Relaxed structures: amorphous Si63H37 at 2.173 g/cm³

A learned potential made each cell by melting and quenching, and DFT then relaxed it at 0 K.

A cell of the glass, at a fixed density (H50Si85), relaxed in r2SCAN+rVV10:
135
Lattice="12.3042 0 0 0 12.3042 0 0 0 12.3042" pbc="T T T"
Si 2.865 2.309 0.226
Si 11.766 7.48 0.25
Si 9.917 4.631 0.367
Si 8.749 11.629 0.408
Si 6.264 10.031 0.524
Si 4.338 8.797 0.681
H 7.323 8.996 0.662
H 0.627 3.76 0.754
Si 2.922 5.926 0.858
H 9.643 8.83 1
H 3.323 3.41 1.093
Si 10.93 11.607 1.093
Si 1.214 1.118 1.216
H 11.011 4.733 1.364
Si 7.875 4.882 1.39
Si 2.136 11.333 1.582
H 11.624 7.087 1.669
Si 1.364 4.564 1.766
Si 5.762 0.945 2.035
H 6.561 2.197 1.985
H 6.245 7.569 1.957
H 1.678 8.354 1.985
Si 7.163 11.459 2.05
H 4.791 3.725 2.063
H 0.466 5.584 2.335
H 9.407 2.559 2.369
H 7.687 3.845 2.443
Si 7.526 6.944 2.375
Si 2.972 7.7 2.358
Si 9.227 8.484 2.382
H 1.218 10.475 2.379
H 3.358 11.583 2.406
H 0.8 1.637 2.528
H 11.74 2.775 2.549
H 11.271 11.79 2.537
H 5.121 5.99 2.785
H 1.822 3.728 2.881
H 9.45 5.863 2.922
H 3 2.033 2.959
H 4.891 0.984 3.227
Si 4.932 4.595 3.25
H 10.388 8 3.159
Si 10.489 2.991 3.293
H 8.225 1.081 3.639
Si 8.332 10.213 3.579
H 11.689 5.914 3.674
H 7.407 6.682 3.828
H 4.605 10.931 3.82
Si 10.388 5.227 3.871
H 11.952 8.669 3.926
H 3.685 4.57 4.055
H 12.025 0.905 4.211
H 5.826 8.308 4.153
Si 2.604 1.955 4.382
H 2.806 10.801 4.406
H 10.43 2.156 4.507
H 0.059 3.539 4.506
H 7.836 4.918 4.542
Si 6.721 3.954 4.554
Si 7.556 1.871 4.693
H 11.212 10.521 4.745
H 10.068 0.328 4.786
Si 2.392 7.392 4.757
Si 6.768 9.186 4.902
H 6.015 6.173 5.005
Si 9.912 11.179 4.991
Si 0.839 0.66 5.142
H 3.849 1.63 5.114
Si 0.587 8.828 5.066
Si 5.346 10.98 5.107
Si 1.619 10.859 5.285
Si 1.278 3.566 5.365
H 9.315 7.394 5.639
Si 5.95 0.714 5.865
Si 9.837 6.017 5.93
H 6.235 3.891 5.969
Si 1.535 5.633 6.185
H 4.382 4.99 6.322
Si 5.341 6.134 6.324
Si 3.901 7.914 6.405
H 8.78 5.25 6.634
Si 8.625 2.264 6.714
Si 4.423 10.047 6.946
Si 0.548 2.112 6.991
H 3.665 2.758 7
Si 7.601 8.958 7.031
Si 8.854 10.816 6.996
Si 11.75 6.171 7.221
Si 12.003 8.452 7.197
H 10.704 9.153 7.407
Si 7.552 0.35 7.469
Si 4.643 1.715 7.462
Si 2.38 10.84 7.468
H 11.936 11.466 7.475
Si 10.679 1.971 7.69
Si 6.642 5.904 8.211
Si 7.736 3.764 8.334
Si 2.419 5.355 8.337
H 9.659 6.829 8.314
Si 8.314 7.437 8.547
Si 2.986 7.544 8.509
Si 5.959 9.5 8.565
Si 11.168 12.163 8.566
Si 3.355 0.23 8.665
Si 1.349 9.177 8.669
Si 1.626 1.636 9.02
Si 5.803 2.792 9.138
Si 9.514 10.779 9.196
Si 9.907 3.436 9.318
Si 5.139 7.473 9.34
Si 11.116 5.397 9.36
Si 4.118 4.358 9.616
Si 7.824 12.262 9.708
Si 0.949 5.023 10.131
Si 0.379 0.142 10.239
Si 2.296 3.212 10.506
Si 6.25 10.762 10.506
Si 0.897 10.22 10.68
Si 4.177 11.696 10.708
H 7.3 4.922 10.786
Si 8.157 7.765 10.883
H 2.065 7.852 10.886
Si 10.116 6.455 11.239
Si 9.339 9.783 11.246
Si 6.296 2.181 11.298
Si 8.358 1.243 11.518
Si 10.156 2.66 11.493
Si 5.721 7.483 11.524
Si 4.597 5.473 11.641
Si 1.428 6.724 11.616
Si 2.834 10.257 11.941
Si 6.525 4.346 11.951
Si 11.733 1.054 12.1
Si 11.503 9.713 12.143
Si 4.672 0.983 12.297

A cell of the glass, at a fixed density (H50Si85), relaxed in r2SCAN+rVV10:
135
Lattice="12.3042 0 0 0 12.3042 0 0 0 12.3042" pbc="T T T"
Si 11.265 9.816 0.113
Si 8.153 10.967 0.069
H 8.729 2.929 0.189
Si 11.811 6.284 0.161
Si 8.55 7.376 0.242
Si 3.487 8.341 0.383
H 6.924 4.358 0.485
Si 5.532 1.167 0.581
H 2.382 2.007 0.622
H 6.744 1.926 0.969
Si 11.501 11.917 0.976
Si 0.599 4.528 1.162
H 3.836 5.297 1.168
H 8.901 1.028 1.543
Si 9.242 2.467 1.493
Si 5.336 7.755 1.589
Si 11.782 8.144 1.578
H 10.195 12.234 1.582
H 8.687 7.424 1.725
H 4.81 0.737 1.798
H 12.269 1.737 1.984
Si 1.756 8.23 1.979
Si 11.439 2.968 2.108
Si 2.568 11.748 2.137
H 2.603 0.932 2.253
H 5.26 2.88 2.345
H 3.06 3.562 2.393
Si 8.274 10.574 2.358
H 9.195 9.408 2.517
H 6.936 3.975 2.641
Si 1.601 6.011 2.647
H 10.957 7.964 2.804
Si 6.154 9.579 2.786
Si 0.416 11.494 2.885
Si 4.346 3.747 3.125
H 6.25 0.889 3.205
H 2.89 5.566 3.211
Si 5.268 5.964 3.154
Si 8.071 3.29 3.29
Si 4.211 10.726 3.382
H 6.698 5.862 3.509
H 11.241 3.2 3.563
H 8.578 6.32 3.708
Si 2.697 9.044 3.94
H 1.027 3.976 4.084
Si 8.744 11.961 4.208
H 3.811 1.202 4.269
Si 7.181 1.339 4.279
H 4.684 6.688 4.305
Si 8.911 5.096 4.475
H 3.368 7.823 4.46
Si 11.624 10.207 4.542
Si 0.507 0.763 4.574
Si 0.46 6.451 4.634
H 0.127 7.901 4.716
H 9.606 7.668 4.846
Si 6.472 8.796 4.936
Si 3.638 2.498 5.013
Si 1.354 2.834 4.974
H 7.047 7.433 5.033
H 3.188 5.244 5.162
Si 10.806 12.204 5.347
H 5.039 4.691 5.408
H 11.498 3.94 5.508
Si 10.97 5.314 5.51
Si 9.955 8.952 5.515
Si 1.307 9.859 5.637
Si 4.292 11.549 5.565
Si 8.064 10.289 5.697
Si 2.259 5.988 6.041
H 9.864 2.681 6.13
Si 2.022 12.018 6.107
Si 6.049 0.736 6.254
H 7.597 3.1 6.386
Si 7.688 4.585 6.367
Si 4.729 9.328 6.36
H 5.393 6.791 6.559
Si 5.558 5.309 6.651
Si 4.604 2.26 7.181
Si 0.596 2.94 7.179
H 7.804 7.315 7.15
Si 3.178 7.795 7.18
Si 10.561 2.461 7.432
H 8.552 4.935 7.509
Si 7.11 11.383 7.527
Si 10.572 0.137 7.642
Si 10.929 8.459 7.569
Si 0.983 8.675 7.645
Si 10.92 6.146 7.724
Si 1.596 1.041 8.038
Si 1.923 4.7 7.958
Si 4.237 4.467 8.342
Si 5.536 9.929 8.412
H 6.539 3.475 8.593
Si 7.942 7.416 8.637
Si 0.664 6.471 8.705
Si 3.687 0.974 8.939
H 7.126 1.179 8.864
Si 8.902 11.497 8.881
Si 4.076 6.858 9.084
Si 9.381 9.213 9.135
Si 0.024 12.097 9.113
Si 1.423 10.294 9.156
Si 9.425 3.347 9.264
Si 9.337 5.664 9.327
Si 3.682 10.935 9.332
Si 7.274 2.521 9.458
H 0.046 3.344 9.732
H 4.65 3.943 9.67
Si 5.978 8.013 9.68
H 3.858 1.779 10.182
H 6.265 12 10.283
H 6.704 4.735 10.391
Si 11.25 2.862 10.614
H 6.629 2.506 10.791
H 1.65 2.926 10.834
Si 0.878 7.226 10.894
Si 9.166 0.167 10.98
Si 11.453 0.616 11.15
H 8.408 1.437 11.069
Si 3.062 6.699 11.126
Si 0.9 9.559 11.255
H 1.93 0.212 11.445
Si 9.307 9.205 11.454
Si 4.169 10.279 11.523
Si 9.781 5.771 11.588
Si 6.127 5.026 11.726
Si 6.053 11.563 11.698
H 11.342 3.678 11.842
Si 6.385 7.312 11.899
H 4.654 2.05 12.088
H 9.317 4.478 12.122
Si 3.857 4.767 12.076
Si 2.13 3.266 12.194
Si 2.269 11.274 12.216

A cell of the glass, at a fixed density (H50Si85), relaxed in r2SCAN+rVV10:
135
Lattice="12.3042 0 0 0 12.3042 0 0 0 12.3042" pbc="T T T"
Si 8.344 5.523 0.029
H 3.9 7.26 0.048
Si 11.759 2.517 0.289
Si 6.056 2.629 0.306
Si 6.324 8.983 0.435
Si 12.224 8.475 0.464
Si 10.729 0.424 0.646
Si 2.659 4.93 0.573
H 9.691 5.392 0.638
H 11.799 5.452 0.692
Si 8.319 2.472 0.949
Si 4.815 0.804 1.052
Si 8.51 0.208 1.218
Si 4.82 4.385 1.246
Si 1.729 11.851 1.514
Si 3.029 9.899 1.558
Si 10.388 9.01 1.728
Si 1.105 3.17 1.845
Si 6.797 5.52 1.862
Si 2.792 1.509 2.099
Si 1.389 8.461 2.192
Si 2.251 6.408 2.291
Si 6.684 7.816 2.399
Si 11.981 12.233 2.51
Si 9.814 2.979 2.745
H 9.281 6.136 2.814
H 8.023 8.351 2.782
H 9.953 4.448 2.92
Si 5.602 12.127 3.055
Si 10.091 7.304 3.229
Si 11.865 2.068 3.412
Si 4.312 10.23 3.393
Si 11.059 10.403 3.428
Si 7.875 12.255 3.366
Si 4.546 3.43 3.5
Si 1.068 4.818 3.484
H 11.445 6.874 3.668
Si 6.738 4.054 3.794
Si 8.168 2.199 4.122
Si 5.235 8.259 4.107
H 12.105 4.996 4.241
Si 3.507 6.753 4.17
Si 0.683 9.385 4.209
Si 2.674 0.868 4.345
Si 4.873 1.405 4.635
Si 9.097 10.663 4.592
Si 2.453 10.878 4.646
Si 2.991 4.583 4.815
H 2.456 7.547 4.874
Si 8.929 8.36 4.928
H 10.69 0.647 5.006
H 7.633 7.683 5.033
H 1.746 1.775 5.061
H 0.571 8.43 5.328
H 5.869 8.504 5.421
H 6.68 10.589 5.395
H 9.676 6.08 5.52
H 6.142 6.432 5.618
Si 11.854 2.56 5.738
Si 6.74 5.092 5.859
H 0.529 6.59 6.017
Si 9.827 12.279 6.039
H 0.566 3.602 6.089
H 9.575 8.136 6.245
Si 8.367 1.696 6.345
H 0.709 10.944 6.335
H 0.095 1.327 6.357
Si 8.919 5.269 6.511
Si 3.713 10.674 6.543
Si 6.16 1.12 6.632
H 4.556 7.74 6.642
H 11.304 9.43 6.565
Si 6.003 11.107 6.607
H 6.839 8.02 6.822
H 2.181 7.956 6.853
H 2.351 1.519 7.008
Si 9.918 3.268 6.99
Si 3.15 4.905 7.12
H 11.208 5.269 7.087
H 8.724 10.161 7.095
Si 12.023 6.485 7.257
Si 3.361 7.212 7.336
H 3.679 12.039 7.38
H 3.322 9.73 7.607
Si 5.355 4.469 7.659
Si 11.058 8.561 7.758
H 6.513 10.385 7.793
Si 0.669 11.207 7.805
Si 2.403 0.444 8.033
Si 10.95 12.298 8.034
H 0.483 2.533 8.201
Si 7.238 7.913 8.247
H 0.624 6.212 8.403
Si 8.976 9.449 8.384
Si 5.546 2.308 8.504
Si 8.484 6.011 8.661
H 3.571 7.573 8.767
H 1.707 8.349 8.857
H 6.016 8.148 9.02
Si 0.57 9.263 9.009
Si 11.8 1.846 9.105
H 6.423 11.924 9.236
Si 10.386 3.611 9.288
H 9.713 6.596 9.298
Si 2.685 4.703 9.408
H 11.348 4.744 9.382
H 5.436 9.867 9.492
H 3.02 10.059 9.459
Si 9.447 11.424 9.508
Si 3.877 1.202 9.607
Si 4.93 5.349 9.789
Si 7.449 0.041 10.226
H 5.09 6.771 10.182
H 7.682 7.71 10.233
Si 8.36 4.251 10.271
Si 4.224 10.006 10.317
Si 6.938 2.36 10.388
Si 2.609 2.776 10.594
H 5.646 4.57 10.838
H 2.324 7.468 10.782
H 10.871 6.339 10.896
Si 0.742 1.539 10.985
Si 1.826 6.08 11.003
Si 0.449 10.007 11.135
Si 10.762 11.084 11.322
Si 4.06 12.036 11.369
Si 1.733 11.86 11.555
Si 8.016 7.748 11.669
H 3.367 2.952 11.872
H 11.04 3.615 11.885
Si 12.007 6.38 11.852
H 9.053 2.695 11.965
Si 4.125 8.723 12.183
Si 9.188 9.67 12.219
Si 7.313 11.06 12.213

A cell of the glass, at a fixed density (H50Si85), relaxed in r2SCAN+rVV10:
135
Lattice="12.3042 0 0 0 12.3042 0 0 0 12.3042" pbc="T T T"
H 11.502 1.386 0.038
Si 6.046 5.03 0.116
H 9.732 5.555 0.147
Si 5.588 11.861 0.203
Si 0.67 1.328 0.292
Si 4.722 3.193 0.311
Si 8.492 2.41 0.472
Si 3.539 7.883 0.578
Si 5.749 7.236 0.702
Si 11.682 7.555 1.004
Si 2.517 9.946 0.979
Si 1.468 3.364 1.128
Si 9.746 11.172 1.227
Si 8.224 9.494 1.268
H 10.751 3.925 1.495
Si 7.726 4.307 1.546
H 11.073 10.817 1.779
Si 8.88 0.79 2.045
Si 9.659 7.934 2.055
H 7.112 9.761 2.201
Si 3.438 2.872 2.302
Si 11.984 3.996 2.34
Si 1.09 0.375 2.365
Si 5.242 11.773 2.445
Si 2.566 7.113 2.543
Si 0.437 6.202 2.598
H 0.387 11.419 2.726
Si 8.552 6.067 2.799
Si 6.369 6.976 2.905
Si 3.319 0.608 3.063
H 5.237 10.418 3.08
Si 6.914 0.843 3.245
Si 2.053 9.299 3.249
Si 6.891 3.173 3.353
H 6.398 8.337 3.5
Si 12.232 2.014 3.563
Si 4.317 6.338 3.803
Si 10.071 1.417 3.861
Si 10.158 8.937 4.061
Si 3.517 4.224 4.21
H 7.08 9.778 4.27
Si 0.047 9.582 4.508
H 7.304 0.489 4.622
Si 8.888 3.221 4.604
Si 9.793 5.341 4.627
H 9.855 0.334 4.845
Si 12.127 5.919 4.782
H 10.092 7.71 4.91
Si 8.319 10.001 5.04
Si 5.578 3.788 5.091
Si 3.478 9.667 5.065
H 8.504 11.448 5.141
Si 3.702 12.019 5.265
Si 1.501 4.371 5.44
Si 4.87 7.767 5.541
Si 0.713 2.212 5.692
H 6.348 7.803 5.735
H 11.285 12.241 5.72
H 5.9 2.526 5.777
H 6.116 4.97 5.826
H 9.085 5.926 5.803
Si 0.203 7.846 6.034
H 3.755 2.103 6.065
Si 0.055 11.301 6.086
H 6.605 0.905 6.357
H 8.141 9.403 6.39
H 6.325 10.791 6.352
Si 1.874 0.386 6.516
Si 5.654 12.095 6.566
H 9.394 7.536 6.836
Si 2.236 8.641 6.789
H 9.729 11.339 6.776
Si 9.022 3.014 6.856
Si 11.257 2.384 7.156
Si 3.695 6.964 7.325
H 8.395 1.804 7.45
H 6.991 3.417 7.428
Si 2.115 5.384 7.403
H 10.846 5.367 7.406
Si 10.668 8.002 7.407
Si 3.959 2.216 7.534
H 5.268 9.199 7.546
H 10.479 9.451 7.625
H 6.691 6.356 7.714
H 0.92 6.036 8.034
H 7.686 11.823 7.955
Si 9.603 4.871 8.057
Si 9.15 11.637 8.096
H 8.682 6.008 8.247
Si 5.772 3.45 8.305
Si 0.084 11.116 8.399
Si 4.771 0.328 8.631
Si 2.602 3.583 8.658
H 10.846 7.311 8.693
Si 1.911 9.776 8.742
Si 1.258 0.718 8.824
Si 10.354 1.138 8.895
Si 0.391 2.884 8.878
Si 6.075 5.646 8.872
Si 5.264 9.067 9.042
H 7.687 1.358 9.306
H 9.952 4.346 9.393
H 11.384 10.684 9.421
H 9.507 2.201 9.501
Si 4.373 6.989 9.503
Si 3.807 10.751 9.633
Si 6.312 1.703 9.729
H 12.231 7.589 9.743
Si 9.465 9.997 9.678
Si 7.384 8.982 9.843
H 11.762 5.58 9.873
H 10.468 8.944 9.947
H 6.718 11.828 9.934
H 11.297 0.765 9.983
H 7.994 3.631 10.31
Si 1.105 8.275 10.311
H 10.029 6.873 10.426
Si 12.109 4.326 10.578
Si 7.436 4.987 10.569
Si 3.241 3.068 10.814
Si 2.209 0.955 10.928
H 9.471 0.669 10.958
Si 2.694 6.771 11.062
Si 7.109 10.938 11.082
Si 9.053 6.364 11.415
Si 9.314 11.561 11.363
H 11.015 3.939 11.498
Si 1.813 4.691 11.619
H 9.505 2.61 11.718
Si 3.447 11.507 11.785
Si 7.578 8.077 11.898
Si 6.367 1.69 12.031
H 11.971 10.531 11.998
H 11.602 6.619 12.154
Si 0.515 9.338 12.279

A cell of the glass, at a fixed density (H50Si85), relaxed in r2SCAN+rVV10:
135
Lattice="12.3042 0 0 0 12.3042 0 0 0 12.3042" pbc="T T T"
Si 0.992 2.808 0.308
Si 4.504 4.234 0.345
Si 2.286 4.733 0.3
H 7.974 7.866 0.284
H 9.639 11.035 0.377
H 2.297 9.145 0.478
H 7.563 9.868 0.646
H 11.897 3.156 0.715
H 7.951 4.32 0.668
Si 11.87 6.689 0.877
H 4.194 10.005 0.921
Si 4.704 11.388 0.912
Si 5.244 2.18 0.994
H 10.023 4.139 1.087
H 11.455 8.084 1.128
H 9.713 9.019 1.369
H 6.119 11.398 1.369
H 8.081 6.244 1.595
Si 5.713 7.513 1.634
Si 0.278 11.676 1.709
Si 9.074 1.364 1.77
H 6.447 2.405 1.834
Si 1.599 6.339 1.82
H 7.033 8.143 1.824
Si 2.27 8.54 1.838
Si 1.547 1.276 1.931
H 7.768 0.672 1.987
Si 10.647 5.131 2.007
Si 3.784 0.793 2.135
Si 5.496 5.256 2.113
H 6.823 4.595 2.179
H 9.886 10.768 2.372
Si 10.512 12.082 2.612
Si 8.931 6.409 2.79
Si 9.476 8.634 2.779
Si 4.226 8.524 3.033
Si 0.891 9.929 3.116
H 8.543 4.034 3.304
H 4.678 9.9 3.376
Si 9.335 2.819 3.582
H 6.484 9.514 3.592
H 8.005 11.333 3.672
Si 0.868 2.397 3.842
Si 11.393 3.876 3.79
H 6.835 2.972 3.903
Si 7.875 9.867 3.893
H 6.306 6.95 4.02
H 6.012 0.018 4.082
Si 4.544 4.68 4.126
Si 1.671 6.036 4.106
Si 11.363 8.886 4.108
Si 4.67 0.644 4.254
Si 7.432 6.079 4.489
Si 2.444 3.884 4.607
Si 3.795 6.794 4.571
H 3.243 9.158 4.669
H 4.893 1.991 4.85
Si 10.516 12.247 4.943
Si 6.55 3.966 4.977
Si 2.162 10.102 5.068
Si 0.069 7.199 5.331
Si 0.147 1.114 5.627
Si 9.118 1.772 5.671
Si 11.297 5.203 5.783
H 5.485 9.202 5.847
H 7.476 12.164 5.823
Si 10.548 10.139 5.905
Si 3.457 11.822 5.864
Si 8.363 9.409 6.106
Si 8.048 7.125 6.381
Si 3.079 2.998 6.66
Si 3.2 7.254 6.713
Si 1.389 8.655 6.69
Si 7.187 2.685 6.828
Si 2.033 0.948 6.968
Si 7.248 11.244 6.97
Si 10.978 2.172 7.057
Si 5.018 8.528 7.096
Si 9.547 5.651 7.184
H 0.713 11.345 7.29
Si 5.039 11.569 7.537
Si 12.006 4.124 7.715
Si 5.06 3.021 7.847
Si 11.685 10.9 7.768
H 0.06 6.22 8.021
Si 6.453 7.004 7.964
H 5.094 0.634 8.14
Si 1.917 4.147 8.224
Si 8.419 3.956 8.301
H 10.14 6.464 8.277
H 11.384 8.296 8.454
Si 10.563 0.438 8.579
Si 3.052 6.051 8.662
Si 5.22 5.199 8.784
Si 2.036 9.443 8.841
Si 4.307 9.857 8.803
Si 8.444 11.893 8.817
H 7.36 4.854 8.862
H 11.898 10.042 8.944
Si 11.971 7.129 9.13
Si 2.107 0.831 9.333
H 1.97 3.519 9.568
Si 4.108 1.977 9.748
Si 7.476 8.147 9.687
H 10.36 9.332 9.778
Si 8.983 9.854 9.836
Si 11.538 3.948 9.971
H 10.971 6.529 10.025
Si 1.779 7.496 9.989
Si 9.32 3.495 10.415
Si 1.806 11.09 10.418
Si 0.488 2.041 10.489
H 3.631 3.14 10.572
Si 5.593 9.175 10.563
H 6.578 2.815 10.734
H 12.226 4.938 10.834
Si 7.614 0.167 10.908
Si 11.135 0.499 10.851
Si 5.764 5.265 11.022
Si 5.859 1.552 11.166
H 3.022 10.762 11.213
H 2.039 5.32 11.257
H 1.83 7.662 11.45
Si 8.581 7.142 11.467
H 10.009 7.539 11.479
H 5.936 10.305 11.456
Si 7.992 4.934 11.624
Si 9.282 1.551 11.713
H 11.964 6.484 11.73
H 11.62 9.655 11.737
Si 4.986 7.341 11.773
Si 12.241 11.009 11.79
H 4.619 11.895 11.824
H 3.544 7.097 12.023
Si 8.406 10.599 11.983

A cell of the glass, at a fixed density (H50Si86), relaxed in r2SCAN+rVV10:
136
Lattice="12.3512 0 0 0 12.3512 0 0 0 12.3512" pbc="T T T"
Si 10.111 7.17 0.02
H 3.262 9.332 0.086
Si 4.804 6.484 0.164
Si 10.281 2.158 0.357
H 6.153 12.182 0.477
Si 8.524 5.623 0.56
Si 1.546 11.692 0.707
Si 7.489 0.459 0.761
H 4.264 1.478 0.79
Si 11.505 4.021 0.934
H 5.56 9.764 0.994
Si 7.175 2.681 1.061
Si 4.857 2.821 1.054
Si 1.276 6.981 1.059
H 10.428 7.991 1.226
H 3.912 11.5 1.441
Si 8.532 9.879 1.523
H 1.683 10.448 1.521
Si 10.755 10.698 1.501
Si 6.542 6.242 1.628
Si 1.179 3.277 1.73
H 0.631 8.053 1.877
Si 4.696 10.399 2.031
Si 10.878 0.646 2.132
H 3.625 5.227 2.127
Si 0.865 1.014 2.248
Si 9.803 4.824 2.397
Si 2.164 5.275 2.413
H 11.649 9.908 2.397
H 3.7 9.405 2.471
H 3.459 7.395 2.641
Si 7.535 8.077 2.593
Si 7.893 11.701 2.733
H 12.34 6.262 2.907
Si 8.085 3.492 3.088
Si 4.637 3.295 3.3
H 10.565 7.747 3.329
H 11.591 2.391 3.443
Si 6.301 4.884 3.525
Si 9.344 6.928 3.529
H 1.408 0.84 3.624
H 2.922 11.263 3.587
Si 5.841 11.533 3.657
H 1.971 5.581 3.846
H 3.332 3.667 3.918
Si 11.589 5.528 3.945
H 0.554 11.087 3.913
Si 9.505 0.377 3.973
H 9.561 9.648 3.953
H 3.377 0.903 4.078
Si 3.893 7.57 4.054
Si 4.842 1.161 4.189
Si 6.045 8.307 4.386
Si 12.055 3.349 4.478
H 11.811 8.962 4.494
H 1.02 7.81 4.638
Si 1.872 10.897 4.557
H 3.887 6.203 4.653
Si 8.651 2.241 4.911
H 1.087 3.035 4.906
Si 10.605 9.623 5.028
Si 2.149 8.666 5.097
Si 6.452 6.262 5.367
H 12.088 0.126 5.599
Si 6.023 10.26 5.561
H 2.446 4.873 5.703
Si 8.655 6.642 5.696
Si 10.754 11.828 5.651
H 2.623 2.709 5.767
Si 10.449 3.073 6.098
Si 11.852 6.254 6.158
Si 5.324 1.366 6.424
H 6.922 4.214 6.377
Si 7.085 2.739 6.489
H 5.551 5.888 6.469
H 11.834 7.699 6.461
H 2.207 8.581 6.576
Si 2.43 11.942 6.572
Si 9.269 8.692 6.677
H 0.488 1.527 6.79
Si 3.143 1.804 6.812
Si 1.626 5.512 6.754
Si 9.936 5.154 6.858
Si 4.297 10.63 7.127
Si 7.743 10.698 7.108
H 11.862 9.206 7.243
H 2.37 6.681 7.275
H 6.08 8.187 7.575
H 4.69 6.753 7.685
Si 12.111 2.365 7.794
Si 9.789 11.795 7.761
H 3.981 9.4 7.895
Si 5.942 12.033 7.921
Si 11.537 10.298 8.207
Si 7.035 8.935 8.431
Si 1.103 11.499 8.405
Si 1.144 4.115 8.492
Si 7.876 2.281 8.56
Si 10.088 1.705 8.825
Si 9 7.719 8.778
Si 3.06 2.82 8.871
Si 8.898 5.402 8.89
H 11.694 6.586 9.023
Si 4.56 6.375 9.103
H 2.421 8.665 9.084
H 1.903 10.558 9.225
Si 4.829 4.146 9.63
Si 0.423 0.977 9.665
Si 6.74 0.721 9.812
Si 7.191 4.095 9.762
Si 12.082 5.384 9.844
H 1.522 6.564 9.823
Si 2.701 7.471 9.916
Si 10.286 3.898 10.03
Si 11.775 9.521 10.353
H 0.458 8.468 10.54
Si 6.207 9.421 10.523
H 3.13 10.89 10.51
H 4.956 10.194 10.612
H 5.774 1.446 10.699
Si 2.4 1.549 10.664
Si 6.013 7.165 10.706
Si 9.714 8.646 10.722
H 7.42 6.68 10.76
Si 10.775 0.723 10.972
H 0.964 3.981 11.088
Si 8.512 12.222 11.091
Si 3.256 11.979 11.502
Si 8.122 10.032 11.604
Si 8.483 3.641 11.725
Si 4.116 4.366 11.839
Si 11.905 11.196 11.907
H 4.674 12.073 11.896
Si 2.027 3.402 11.951
Si 12.02 5.934 12.076
Si 3.003 7.893 12.186
